Relaxed point defects in InGa7O12 (P-1)

Each is one defect in a periodic cell, named by the atoms that it adds and removes. Nearby atoms may have rearranged, and its site needn't be the most stable one. Unless it was free, the lattice is the bulk crystal's, which may come from another functional.

One O vacancy (Ga42In6O71), relaxed in r2SCAN:
119
Lattice="-5.5299 1.9304 8.0028 -12.2655 7.1597 -0.0184 -17.4141 -1.8857 -8.0381" pbc="T T T"
O -28.824 4.609 -6.981
Ga -20.289 0.049 -6.345
O -21.518 1.697 -6.291
O -14.38 -0.993 -5.88
Ga -30.044 5.169 -5.699
O -24.401 2.553 -5.568
O -27.142 3.373 -5.092
O -19.511 3.371 -5.078
O -17.331 -0.394 -4.891
O -20.032 0.575 -4.496
Ga -26.532 5 -4.45
Ga -20.953 2.285 -4.358
O -22.275 3.884 -4.329
O -22.679 1.407 -3.762
O -15.068 1.394 -3.726
Ga -24.002 3.016 -3.733
Ga -16.379 3.022 -3.686
Ga -18.435 0.335 -3.609
Ga -10.798 0.287 -3.636
O -24.943 4.712 -3.581
O -17.317 4.719 -3.521
O -27.648 5.703 -3.173
O -20.008 5.709 -3.162
O -17.842 1.957 -2.944
O -20.551 2.737 -2.522
O -12.897 2.724 -2.533
Ga -14.93 0.14 -2.369
Ga -7.286 0.136 -2.358
In -13.936 4.548 -2.351
In -29.219 4.565 -2.356
In -21.571 4.56 -2.325
O -30.599 6.293 -2.194
O -22.968 6.28 -2.198
Ga -26.545 2.578 -1.763
O -23.466 3.571 -1.812
O -15.823 3.576 -1.761
Ga -11.304 2.533 -1.663
Ga -17.026 5.247 -1.673
Ga -24.649 5.281 -1.735
Ga -18.964 2.621 -1.61
O -20.961 -0.185 -1.546
O -13.332 -0.198 -1.547
O -5.709 -0.215 -1.481
O -23.779 0.716 -1.117
O -16.152 0.684 -1.085
O -8.507 0.665 -1.075
O -26.134 4.227 -1.03
O -10.835 4.198 -0.987
O -18.539 4.292 -0.901
Ga -23.28 2.347 -0.417
Ga -15.646 2.315 -0.396
Ga -8.009 2.293 -0.388
O -28.898 5.155 -0.351
O -3.507 1.356 -0.268
O -13.589 5.141 -0.34
O -21.273 5.161 -0.338
Ga -29.899 6.835 -0.323
Ga -22.274 6.813 -0.313
Ga -14.555 6.809 -0.322
O -11.225 1.333 -0.239
O -18.866 1.361 -0.232
Ga -5.143 0.462 0.194
O -31.633 5.884 0.171
O -24.012 5.87 0.174
O -16.344 5.893 0.204
Ga -20.601 0.399 0.259
Ga -12.965 0.375 0.26
O -6.34 1.936 0.325
O -13.962 2.04 0.285
O -21.612 2.054 0.279
Ga -27.212 4.878 0.329
Ga -11.91 4.864 0.361
Ga -19.588 5.096 0.492
O -24.352 3.018 0.932
O -16.714 2.994 0.949
O -9.064 2.97 0.959
O -26.714 6.511 1.021
O -29.536 7.42 1.479
O -21.884 7.389 1.479
O -14.217 7.403 1.485
Ga -18.223 1.959 1.649
Ga -8.598 4.635 1.628
Ga -23.904 4.686 1.607
Ga -16.268 4.659 1.616
Ga -10.55 1.901 1.668
O -11.749 3.62 1.748
O -19.406 3.643 1.751
O -12.258 0.918 2.132
O -4.592 0.885 2.107
Ga -20.203 6.9 2.147
In -13.634 2.646 2.282
In -5.993 2.59 2.316
In -21.284 2.677 2.272
Ga -27.938 7.066 2.299
O -22.319 4.496 2.489
O -14.665 4.479 2.477
O -17.439 5.324 2.881
O -7.551 1.371 3.048
O -15.206 1.501 3.101
O -17.922 2.491 3.508
O -10.264 2.453 3.513
Ga -18.869 4.188 3.648
Ga -24.419 6.919 3.578
Ga -16.763 6.898 3.582
Ga -11.18 4.166 3.651
O -20.176 5.791 3.706
O -12.511 5.787 3.697
Ga -8.649 2.125 4.325
O -12.924 3.317 4.273
Ga -14.245 4.924 4.309
O -15.171 6.628 4.452
O -17.873 7.628 4.844
O -15.704 3.839 5.016
O -8.033 3.771 4.973
O -10.774 4.615 5.488
Ga -5.131 2.052 5.656
O -20.845 8.196 5.831
O -13.683 5.469 6.229
Ga -14.874 7.177 6.309
